Relaxed structures: P-3m1 ZrS2(0001) on R-3m CdCN2(11-20)

8 cells of ZrS2(0001) on 3 of CdCN2(11-20), with [1-100] along [1-100]; the film is strained by −0.9% and −3.9% in the plane and +3.0% along its normal. The learned potential PET-MAD placed the film on the substrate, for up to three pairs of terminations. DFT then relaxed up to 6 Å on each side of the interface, with the rest of the substrate held and the rest of the film rigid, and the same atoms of each slab alone.

The interface (33 C, 33 Cd, 66 N, 64 S and 32 Zr atoms), relaxed in r2SCAN+rVV10:
228
Lattice="-2.3672 5.6427 0 -13.4506 -5.6427 0 0 0 56" pbc="T T F"
N -13.009 -3.518 7.486
C -11.993 -2.825 7.475
N -10.979 -2.129 7.485
N -5.707 -2.129 7.485
N -10.103 2.125 7.486
N -4.831 2.125 7.486
C -9.088 2.818 7.475
C -3.815 2.818 7.475
N -2.801 3.514 7.485
Cd -15.811 -0.002 7.686
Cd -10.538 -0.002 7.686
Cd -5.266 -0.002 7.686
Cd -14.631 -2.82 9.105
Cd -9.358 -2.82 9.105
Cd -6.453 2.823 9.105
N -14.257 -0.567 9.306
N -8.985 -0.567 9.306
N -3.712 -0.567 9.306
C -13.174 0.001 9.289
C -7.901 0.001 9.289
C -2.629 0.001 9.289
N -12.092 0.571 9.3
N -6.819 0.571 9.3
N -1.547 0.571 9.3
Cd -13.448 -5.642 11.033
N -13.124 -3.313 10.977
C -11.998 -2.821 10.982
C -6.726 -2.821 10.982
N -10.873 -2.328 10.977
N -5.6 -2.328 10.977
Cd -10.543 0.001 11.033
Cd -5.27 0.001 11.033
N -10.219 2.33 10.977
N -4.946 2.33 10.977
C -3.82 2.821 10.982
N -2.695 3.315 10.977
Cd -9.362 -2.821 12.748
N -14.316 -0.476 12.748
N -9.043 -0.476 12.748
N -3.77 -0.476 12.748
C -13.181 0 12.748
C -7.909 0 12.748
C -2.636 0 12.748
N -12.047 0.476 12.748
N -6.775 0.476 12.748
N -1.502 0.476 12.748
Cd -6.456 2.821 12.748
Cd -1.184 2.821 12.748
N -13.132 -3.297 14.514
N -7.859 -3.297 14.514
C -11.998 -2.821 14.514
C -6.725 -2.821 14.514
N -10.864 -2.345 14.514
N -5.591 -2.345 14.514
Cd -10.545 0 14.514
Cd -5.273 0 14.514
Cd 0 0 14.514
N -4.954 2.346 14.514
C -3.82 2.821 14.514
N -2.686 3.297 14.514
Cd -9.362 -2.821 16.281
N -14.316 -0.476 16.281
N -9.043 -0.476 16.281
N -3.77 -0.476 16.281
C -13.181 0 16.281
C -7.909 0 16.281
C -2.636 0 16.281
N -12.047 0.476 16.281
N -6.775 0.476 16.281
N -1.502 0.476 16.281
Cd -6.456 2.821 16.281
Cd -1.184 2.821 16.281
N -13.132 -3.297 18.047
N -7.859 -3.297 18.047
C -11.998 -2.821 18.047
C -6.725 -2.821 18.047
N -10.864 -2.346 18.047
N -5.591 -2.346 18.047
Cd -10.545 0 18.047
Cd -5.273 0 18.047
Cd 0 0 18.047
N -4.954 2.346 18.047
C -3.82 2.821 18.047
N -2.686 3.297 18.047
Cd -9.362 -2.821 19.814
N -14.316 -0.476 19.814
N -9.043 -0.476 19.814
N -3.77 -0.476 19.814
C -13.181 0 19.814
C -7.909 0 19.814
C -2.636 0 19.814
N -12.047 0.476 19.814
N -6.775 0.476 19.814
N -1.502 0.476 19.814
Cd -6.456 2.821 19.814
Cd -1.184 2.821 19.814
C -11.998 -2.817 21.547
N -10.866 -2.339 21.548
N -10.223 2.339 21.543
N -4.949 2.333 21.549
C -9.09 2.815 21.548
C -3.82 2.82 21.546
N -2.692 3.306 21.547
N -13.129 -3.295 21.551
Cd -10.544 0.001 21.562
Cd -5.271 -0.007 21.567
Cd -0.001 0.004 21.563
N -7.958 3.291 21.559
N -14.303 -0.496 23.309
N -9.018 -0.508 23.297
N -3.74 -0.531 23.293
C -13.186 0.006 23.304
C -7.898 -0.01 23.306
C -2.634 -0.003 23.289
N -12.068 0.509 23.303
N -6.778 0.488 23.32
N -1.528 0.525 23.292
Cd -14.635 -2.808 23.38
Cd -9.362 -2.819 23.373
Cd -6.45 2.802 23.388
N -13.038 -3.475 24.942
C -12.006 -2.814 24.938
N -10.972 -2.155 24.921
N -4.83 2.132 24.927
N -10.111 2.163 24.902
C -9.074 2.816 24.94
C -3.815 2.819 24.928
N -2.799 3.507 24.919
N -5.669 -2.173 24.965
Cd -10.541 0.004 24.99
Cd -5.234 -0.021 25.023
Cd -0.026 0.018 25.01
S -13.817 -1.407 27.735
S -4.208 -0.695 27.724
S -0.861 0.655 27.736
S -7.081 1.399 27.72
S -10.908 -3.544 27.76
S -7.59 -2.118 27.78
S -10.434 -0.02 27.75
S -3.695 2.805 27.824
Zr -12.988 -3.315 29.178
Zr -6.295 -0.491 29.245
Zr -9.134 1.64 29.238
Zr -5.777 3.028 29.215
Zr -9.636 -1.919 29.274
Zr -12.525 0.206 29.256
Zr -2.922 0.921 29.279
Zr -2.415 4.428 29.295
S -11.727 -1.704 30.712
S -8.353 -0.266 30.726
S -14.582 0.442 30.722
S -5.003 1.13 30.722
S -11.202 1.819 30.725
S -1.581 2.523 30.721
S -7.839 3.253 30.709
S -4.504 4.648 30.735
S -10.91 -3.604 33.678
S -7.548 -2.193 33.678
S -13.775 -1.488 33.678
S -4.185 -0.782 33.678
S -10.413 -0.077 33.678
S -0.823 0.628 33.678
S -7.05 1.334 33.678
S -3.687 2.744 33.678
Zr -12.979 -3.382 35.163
Zr -9.616 -1.971 35.163
Zr -6.253 -0.561 35.163
Zr -12.481 0.145 35.163
Zr -2.891 0.85 35.163
Zr -9.118 1.555 35.163
Zr -5.756 2.966 35.163
Zr -2.393 4.377 35.163
S -11.688 -1.749 36.647
S -8.326 -0.338 36.647
S -14.553 0.367 36.647
S -4.963 1.072 36.647
S -11.191 1.778 36.647
S -1.6 2.483 36.647
S -7.828 3.189 36.647
S -4.465 4.599 36.647
S -10.91 -3.604 39.712
S -7.548 -2.193 39.712
S -13.775 -1.488 39.712
S -4.185 -0.782 39.712
S -10.413 -0.077 39.712
S -0.823 0.628 39.712
S -7.05 1.334 39.712
S -3.687 2.744 39.712
Zr -12.979 -3.382 41.196
Zr -9.616 -1.971 41.196
Zr -6.253 -0.561 41.196
Zr -12.481 0.145 41.196
Zr -2.891 0.85 41.196
Zr -9.118 1.555 41.196
Zr -5.756 2.966 41.196
Zr -2.393 4.377 41.196
S -11.688 -1.749 42.68
S -8.326 -0.338 42.68
S -14.553 0.367 42.68
S -4.963 1.072 42.68
S -11.191 1.778 42.68
S -1.6 2.483 42.68
S -7.828 3.189 42.68
S -4.465 4.599 42.68
S -10.889 -3.651 45.631
S -7.527 -2.24 45.631
S -13.754 -1.535 45.631
S -4.164 -0.83 45.631
S -10.392 -0.124 45.631
S -0.801 0.581 45.631
S -7.029 1.286 45.631
S -3.666 2.697 45.631
Zr -12.959 -3.437 47.108
Zr -9.597 -2.027 47.108
Zr -6.234 -0.616 47.108
Zr -12.461 0.089 47.108
Zr -2.871 0.795 47.108
Zr -9.099 1.5 47.108
Zr -5.736 2.911 47.108
Zr -2.374 4.321 47.108
S -11.664 -1.799 48.591
S -8.301 -0.388 48.591
S -14.528 0.317 48.591
S -4.938 1.023 48.591
S -11.166 1.728 48.591
S -1.576 2.433 48.591
S -7.803 3.139 48.591
S -4.441 4.549 48.591

The strained slab of P-3m1 ZrS2(0001) alone (64 S and 32 Zr atoms), relaxed in r2SCAN+rVV10:
96
Lattice="-2.3672 5.6427 0 -13.4506 -5.6427 0 0 0 34.56" pbc="T T F"
S -10.938 -3.53 6.869
S -7.576 -2.119 6.867
S -13.802 -1.414 6.869
S -4.213 -0.709 6.866
S -10.441 -0.004 6.867
S -0.848 0.702 6.867
S -7.076 1.408 6.866
S -3.715 2.819 6.867
Zr -13.006 -3.311 8.35
Zr -9.643 -1.901 8.35
Zr -6.281 -0.491 8.348
Zr -12.508 0.215 8.349
Zr -2.918 0.92 8.344
Zr -9.146 1.625 8.343
Zr -5.784 3.036 8.349
Zr -2.421 4.447 8.349
S -11.713 -1.68 9.83
S -8.351 -0.268 9.828
S -14.579 0.436 9.83
S -4.988 1.141 9.828
S -11.214 1.847 9.829
S -1.627 2.551 9.829
S -7.854 3.257 9.828
S -4.491 4.669 9.828
S -10.912 -3.601 12.766
S -7.549 -2.191 12.766
S -13.777 -1.485 12.766
S -4.186 -0.78 12.766
S -10.414 -0.075 12.766
S -0.824 0.631 12.766
S -7.051 1.336 12.766
S -3.689 2.747 12.766
Zr -12.98 -3.38 14.25
Zr -9.617 -1.969 14.25
Zr -6.255 -0.558 14.25
Zr -12.482 0.147 14.25
Zr -2.892 0.852 14.25
Zr -9.12 1.558 14.25
Zr -5.757 2.968 14.25
Zr -2.394 4.379 14.25
S -11.69 -1.746 15.734
S -8.327 -0.336 15.734
S -14.555 0.37 15.734
S -4.964 1.075 15.734
S -11.192 1.78 15.734
S -1.602 2.486 15.734
S -7.829 3.191 15.734
S -4.467 4.602 15.734
S -10.912 -3.601 18.799
S -7.549 -2.191 18.799
S -13.777 -1.485 18.799
S -4.186 -0.78 18.799
S -10.414 -0.075 18.799
S -0.824 0.631 18.799
S -7.051 1.336 18.799
S -3.689 2.747 18.799
Zr -12.98 -3.38 20.284
Zr -9.617 -1.969 20.284
Zr -6.255 -0.558 20.284
Zr -12.482 0.147 20.284
Zr -2.892 0.852 20.284
Zr -9.12 1.558 20.284
Zr -5.757 2.968 20.284
Zr -2.394 4.379 20.284
S -11.69 -1.746 21.768
S -8.327 -0.336 21.768
S -14.555 0.37 21.768
S -4.964 1.075 21.768
S -11.192 1.78 21.768
S -1.602 2.486 21.768
S -7.829 3.191 21.768
S -4.467 4.602 21.768
S -10.891 -3.649 24.719
S -7.528 -2.238 24.719
S -13.756 -1.533 24.719
S -4.165 -0.827 24.719
S -10.393 -0.122 24.719
S -0.803 0.583 24.719
S -7.03 1.289 24.719
S -3.668 2.699 24.719
Zr -12.961 -3.435 26.195
Zr -9.598 -2.024 26.195
Zr -6.235 -0.614 26.195
Zr -12.463 0.092 26.195
Zr -2.873 0.797 26.195
Zr -9.1 1.502 26.195
Zr -5.738 2.913 26.195
Zr -2.375 4.324 26.195
S -11.665 -1.796 27.678
S -8.302 -0.386 27.678
S -14.53 0.32 27.678
S -4.94 1.025 27.678
S -11.167 1.73 27.678
S -1.577 2.436 27.678
S -7.804 3.141 27.678
S -4.442 4.552 27.678
